Relaxed surfaces of FeCo2Sn3 (Pmma)

Miller indices refer to the conventional cell with roughly a = 5.2 Å, b = 4.3 Å, c = 9.3 Å. A slab's termination, or an adsorbate's site, needn't be the most stable one. Unless it was free, the lattice is the bulk crystal's, which may come from another functional.

A (010) slab (16 Co, 8 Fe and 24 Sn atoms, net moment 0.4 μB), relaxed in r2SCAN with the first 24 atoms held:
48
Lattice="5.2049 0 0 0 9.2365 0 0 0 29.5851" pbc="T T F"
Sn 1.301 0.809 11.513
Sn 1.301 3.836 11.513
Sn 3.904 5.4 11.513
Sn 3.904 8.427 11.513
Fe 0 0 13.699
Fe 2.602 0 13.699
Co 1.301 2.246 13.699
Sn 3.904 2.377 13.699
Co 0 4.618 13.699
Co 2.602 4.618 13.699
Sn 1.301 6.86 13.699
Co 3.904 6.99 13.699
Sn 1.301 0.809 15.886
Sn 1.301 3.836 15.886
Sn 3.904 5.4 15.886
Sn 3.904 8.427 15.886
Fe 0 0 18.072
Fe 2.602 0 18.072
Co 1.301 2.246 18.072
Sn 3.904 2.377 18.072
Co 0 4.618 18.072
Co 2.602 4.618 18.072
Sn 1.301 6.86 18.072
Co 3.904 6.99 18.072
Sn 1.301 0.776 6.915
Sn 3.904 8.46 6.915
Sn 1.301 3.809 7.174
Sn 3.904 5.428 7.174
Sn 3.904 2.383 9.237
Sn 1.301 6.853 9.237
Fe 0 0 9.277
Fe 2.602 0 9.277
Co 1.301 2.182 9.322
Co 3.904 7.055 9.322
Co 0 4.618 9.383
Co 2.602 4.618 9.383
Sn 1.301 3.797 20.221
Sn 3.904 5.44 20.221
Sn 1.301 0.767 20.285
Sn 3.904 8.469 20.285
Co 0 4.618 22.307
Co 2.602 4.618 22.307
Fe 0 0 22.519
Fe 2.602 0 22.519
Co 1.301 2.181 22.48
Co 3.904 7.056 22.48
Sn 3.904 2.414 22.884
Sn 1.301 6.823 22.884

A (010) slab (16 Co, 8 Fe and 24 Sn atoms, net moment 0.6 μB), relaxed in r2SCAN with the first 28 atoms held:
48
Lattice="5.2049 0 0 0 9.2365 0 0 0 31.7715" pbc="T T F"
Sn 1.301 0.809 11.513
Sn 1.301 3.836 11.513
Sn 3.904 5.4 11.513
Sn 3.904 8.427 11.513
Fe 0 0 13.699
Fe 2.602 0 13.699
Co 1.301 2.246 13.699
Sn 3.904 2.377 13.699
Co 0 4.618 13.699
Co 2.602 4.618 13.699
Sn 1.301 6.86 13.699
Co 3.904 6.99 13.699
Sn 1.301 0.809 15.886
Sn 1.301 3.836 15.886
Sn 3.904 5.4 15.886
Sn 3.904 8.427 15.886
Fe 0 0 18.072
Fe 2.602 0 18.072
Co 1.301 2.246 18.072
Sn 3.904 2.377 18.072
Co 0 4.618 18.072
Co 2.602 4.618 18.072
Sn 1.301 6.86 18.072
Co 3.904 6.99 18.072
Sn 1.301 0.809 20.259
Sn 1.301 3.836 20.259
Sn 3.904 5.4 20.259
Sn 3.904 8.427 20.259
Sn 1.301 3.688 7.237
Sn 3.904 5.549 7.237
Sn 3.904 2.38 9.07
Sn 1.301 6.857 9.07
Fe 0 0 9.274
Fe 2.602 0 9.274
Co 1.301 2.164 9.347
Co 3.904 7.072 9.347
Co 0 4.618 9.409
Co 2.602 4.618 9.409
Co 0 4.618 22.34
Co 2.602 4.618 22.34
Fe 0 0 22.515
Fe 2.602 0 22.515
Co 1.301 2.192 22.519
Co 3.904 7.045 22.519
Sn 3.904 2.428 22.814
Sn 1.301 6.808 22.814
Sn 1.301 0.843 24.84
Sn 3.904 8.394 24.84

A (001) slab (16 Co, 8 Fe and 24 Sn atoms, net moment 0.5 μB), relaxed in r2SCAN with the first 28 atoms held:
48
Lattice="5.2049 0 0 0 8.7458 0 0 0 32.8837" pbc="T T F"
Co 3.904 0 11.763
Co 3.904 4.373 11.763
Sn 1.301 0 11.893
Sn 1.301 4.373 11.893
Sn 3.904 2.186 13.353
Sn 3.904 6.559 13.353
Co 0 0 14.135
Co 2.602 0 14.135
Co 0 4.373 14.135
Co 2.602 4.373 14.135
Sn 1.301 2.186 14.917
Sn 1.301 6.559 14.917
Sn 3.904 0 16.376
Sn 3.904 4.373 16.376
Co 1.301 0 16.507
Co 1.301 4.373 16.507
Sn 1.301 2.186 17.944
Sn 1.301 6.559 17.944
Fe 0 0 18.753
Fe 2.602 0 18.753
Fe 0 4.373 18.753
Fe 2.602 4.373 18.753
Sn 3.904 2.186 19.562
Sn 3.904 6.559 19.562
Co 3.904 0 20.999
Co 3.904 4.373 20.999
Sn 1.301 0 21.13
Sn 1.301 4.373 21.13
Sn 3.904 4.373 7.125
Co 1.301 4.373 7.524
Sn 1.301 2.072 8.475
Sn 1.301 6.673 8.475
Fe 0.041 4.373 9.546
Fe 2.561 4.373 9.546
Fe 2.604 0 9.623
Fe 5.203 0 9.623
Sn 3.904 2.204 10.214
Sn 3.904 6.542 10.214
Sn 3.904 2.271 22.764
Sn 3.904 6.475 22.764
Co 2.642 0 23.296
Co 5.166 0 23.296
Co 0.12 4.373 23.348
Co 2.483 4.373 23.348
Sn 1.301 2.299 24.511
Sn 1.301 6.447 24.511
Co 1.301 0 25.467
Sn 3.904 0 25.653

A (100) slab (16 Co, 8 Fe and 24 Sn atoms), relaxed in r2SCAN:
48
Lattice="8.7458 0 0 0 9.2365 0 0 0 24.6898" pbc="T T F"
Fe 4.373 0.033 7.376
Co 0 4.609 7.64
Sn 2.027 0.725 8.08
Sn 6.719 0.725 8.08
Sn 2.343 3.841 8.214
Sn 6.403 3.841 8.214
Sn 4.373 6.853 8.386
Co 4.373 2.134 8.514
Sn 0 6.969 8.461
Co 0 2.322 8.601
Co 4.373 4.658 9.607
Fe 0 0.079 9.666
Fe 4.373 0.052 9.765
Co 0 4.633 9.889
Sn 4.373 2.459 11.013
Sn 2.257 5.42 10.987
Sn 6.489 5.42 10.987
Co 4.373 7.014 11.028
Sn 2.185 8.475 10.954
Sn 6.561 8.475 10.954
Sn 0 2.339 11.107
Co 0 6.99 11.117
Co 0 4.608 12.313
Fe 0 9.145 12.321
Fe 4.373 0.092 12.367
Co 4.373 4.628 12.374
Co 4.373 2.247 13.57
Sn 4.373 6.898 13.581
Sn 2.188 0.762 13.734
Sn 6.558 0.762 13.734
Co 0 2.222 13.66
Sn 2.116 3.817 13.7
Sn 6.63 3.817 13.7
Sn 0 6.778 13.675
Co 4.373 4.604 14.799
Fe 0 9.185 14.923
Fe 4.373 9.157 15.022
Co 0 4.579 15.08
Co 4.373 6.914 16.087
Sn 4.373 2.268 16.226
Co 0 7.103 16.174
Sn 0 2.384 16.302
Sn 2.03 5.396 16.474
Sn 6.715 5.396 16.474
Sn 2.346 8.512 16.609
Sn 6.4 8.512 16.609
Co 4.373 4.628 17.047
Fe 0 9.205 17.312

A (212) slab (24 Co, 12 Fe and 36 Sn atoms), relaxed in r2SCAN:
72
Lattice="10.1774 0 0 2.6619 10.2624 0 0 0 25.0491" pbc="T T F"
Sn 10.275 9.648 6.952
Sn 9.074 4.248 7.086
Sn 2.561 0.711 7.396
Sn 5.761 2.683 7.363
Sn 7.105 7.627 7.354
Fe 5.072 0.056 7.545
Fe 10.081 0.101 7.587
Co 6.581 5.132 7.574
Sn 3.99 5.796 7.645
Co 12.091 7.763 7.632
Co 0.681 2.462 7.674
Co 1.385 5.112 7.796
Sn 3.969 8.594 8.988
Sn 2.685 3.346 9.094
Co 4.487 1.498 9.423
Fe 6.459 9.311 9.428
Co 5.2 4.132 9.488
Fe 11.556 9.286 9.461
Sn 9.436 1.704 9.571
Co 10.254 4.225 9.554
Sn 10.744 6.733 9.555
Co 5.791 6.785 9.551
Sn 9.035 10 9.782
Sn 7.718 4.864 9.855
Sn 6.325 2.467 11.176
Sn 7.661 7.619 11.173
Sn 4.416 5.642 11.387
Fe 5.113 8.291 11.436
Sn 3.081 0.666 11.478
Co 3.779 3.139 11.486
Co 8.152 0.53 11.556
Co 8.855 3.198 11.569
Co 9.498 5.841 11.627
Fe 10.183 8.404 11.595
Sn 1.237 3.899 11.847
Sn 2.579 9.016 11.802
Sn 10.037 1.489 13.201
Sn 11.356 6.635 13.247
Co 4.437 9.81 13.421
Co 2.418 2.191 13.479
Co 3.121 4.859 13.493
Fe 3.752 7.247 13.454
Co 7.494 2.25 13.562
Sn 8.193 4.723 13.57
Fe 8.822 7.361 13.613
Sn 9.52 10.009 13.661
Sn 4.948 2.922 13.872
Sn 6.274 8.033 13.875
Sn 3.556 0.525 15.194
Sn 4.9 5.652 15.266
Co 1.019 1.164 15.495
Sn 1.838 3.685 15.477
Sn 3.19 8.918 15.493
Co 8.144 8.867 15.498
Co 6.073 1.257 15.56
Co 6.786 3.891 15.625
Fe 7.477 6.34 15.62
Fe 2.379 6.365 15.588
Sn 8.588 2.043 15.955
Sn 9.966 7.057 16.061
Co 9.889 0.278 17.252
Co 10.592 2.927 17.374
Co 12.021 7.889 17.416
Sn 9.945 9.856 17.404
Co 4.692 0.256 17.474
Fe 6.202 5.333 17.504
Fe 11.37 5.288 17.462
Sn 5.513 2.706 17.686
Sn 8.713 4.678 17.654
Sn 6.83 8.024 17.694
Sn 2.199 1.141 17.963
Sn 3.66 6.003 18.097

A (010) slab (32 Co, 16 Fe and 48 Sn atoms), relaxed in r2SCAN:
96
Lattice="9.2365 0 0 0 10.4098 0 0 0 31.7715" pbc="T T F"
Sn 8.507 1.179 6.951
Sn 0.73 4.026 6.951
Sn 5.387 1.188 7.249
Sn 3.849 4.017 7.249
Sn 2.38 6.513 8.976
Sn 6.856 9.101 8.976
Sn 2.415 1.276 9.056
Sn 6.821 3.928 9.056
Fe 0 2.602 9.236
Fe 9.208 5.232 9.21
Fe 0 7.807 9.224
Fe 0.028 10.383 9.21
Co 7.047 1.347 9.307
Co 2.189 3.858 9.307
Co 7.03 6.514 9.307
Co 2.207 9.101 9.307
Co 4.618 2.602 9.403
Co 4.613 5.307 9.414
Co 4.624 10.308 9.414
Co 4.618 7.807 9.46
Sn 5.424 1.299 11.502
Sn 8.439 1.302 11.456
Sn 0.798 3.903 11.456
Sn 3.812 3.906 11.502
Sn 8.485 6.501 11.478
Sn 0.752 9.113 11.478
Sn 5.437 6.501 11.57
Sn 3.8 9.113 11.57
Co 4.622 0.016 13.716
Fe 9.217 0.018 13.681
Sn 2.38 1.301 13.681
Co 7.008 1.299 13.698
Fe 0 2.602 13.683
Co 4.618 2.602 13.709
Co 2.228 3.905 13.698
Sn 6.856 3.903 13.681
Fe 0.02 5.187 13.681
Co 4.614 5.189 13.716
Sn 2.393 6.507 13.68
Co 7.023 6.51 13.684
Fe 0 7.807 13.685
Co 4.618 7.807 13.725
Co 2.213 9.104 13.684
Sn 6.844 9.108 13.68
Sn 5.411 1.3 15.896
Sn 8.443 1.3 15.893
Sn 0.794 3.905 15.893
Sn 3.825 3.905 15.896
Sn 5.411 6.505 15.876
Sn 8.443 6.505 15.88
Sn 0.794 9.11 15.88
Sn 3.825 9.11 15.876
Co 4.618 2.602 18.048
Sn 2.393 1.302 18.092
Co 7.023 1.306 18.089
Fe 0 2.602 18.088
Co 2.213 3.899 18.089
Sn 6.844 3.903 18.092
Co 4.622 5.221 18.057
Fe 9.217 5.223 18.092
Sn 2.38 6.506 18.092
Co 7.008 6.504 18.074
Fe 0 7.807 18.09
Co 4.618 7.807 18.064
Co 2.228 9.11 18.074
Sn 6.856 9.108 18.092
Fe 0.02 10.392 18.092
Co 4.614 10.394 18.057
Sn 5.437 1.296 20.202
Sn 3.8 3.908 20.202
Sn 8.485 1.296 20.295
Sn 0.752 3.908 20.295
Sn 5.424 6.504 20.271
Sn 8.439 6.507 20.317
Sn 0.798 9.108 20.317
Sn 3.812 9.111 20.271
Co 4.618 2.602 22.313
Co 4.613 0.102 22.358
Co 4.624 5.103 22.358
Co 4.618 7.807 22.37
Co 7.03 1.309 22.466
Fe 0 2.602 22.549
Co 2.207 3.896 22.466
Co 7.047 6.552 22.466
Fe 0 7.807 22.536
Co 2.189 9.063 22.466
Fe 9.208 0.027 22.562
Fe 0.028 5.178 22.562
Sn 2.415 6.481 22.717
Sn 6.821 9.133 22.717
Sn 2.38 1.309 22.796
Sn 6.856 3.896 22.796
Sn 5.388 6.393 24.523
Sn 3.849 9.222 24.523
Sn 8.507 6.383 24.822
Sn 0.73 9.232 24.822
